Relaxed structures from a DFT study of gaseous RhCl2(OH); name: dichloro(hydroxo)rhodium

They can include metastable forms and fragments. An ion may have rearranged or come apart. Learned potentials proposed many of the starting structures.

The neutral form of RhCl2(OH) (2 Cl, 1 H, 1 O and 1 Rh atoms, singlet), relaxed in ωB97X-D3(BJ):
5
pbc="F F F"
Rh -0.168 -0.689 0.058
Cl 1.838 -1.021 -0.702
Cl -1.323 -0.346 -1.747
O -0.314 0.586 1.333
H -0.033 1.47 1.058

The cation of RhCl2(OH) (2 Cl, 1 H, 1 O and 1 Rh atoms, charge +1, doublet), relaxed in ωB97X-D3(BJ):
5
pbc="F F F"
Rh -0.174 -0.732 0.167
Cl 1.769 -1.018 -0.612
Cl -1.328 -0.501 -1.588
O -0.268 0.699 1.213
H 0.001 1.552 0.82

The anion of RhCl2(OH) (2 Cl, 1 H, 1 O and 1 Rh atoms, charge -1, doublet), relaxed in ωB97X-D3(BJ):
5
pbc="F F F"
Rh -0.526 0.099 -0.377
Cl 1.518 -0.898 -0.217
Cl -1.245 -0.527 -2.489
O -0.3 0.805 1.366
H 0.553 0.521 1.716
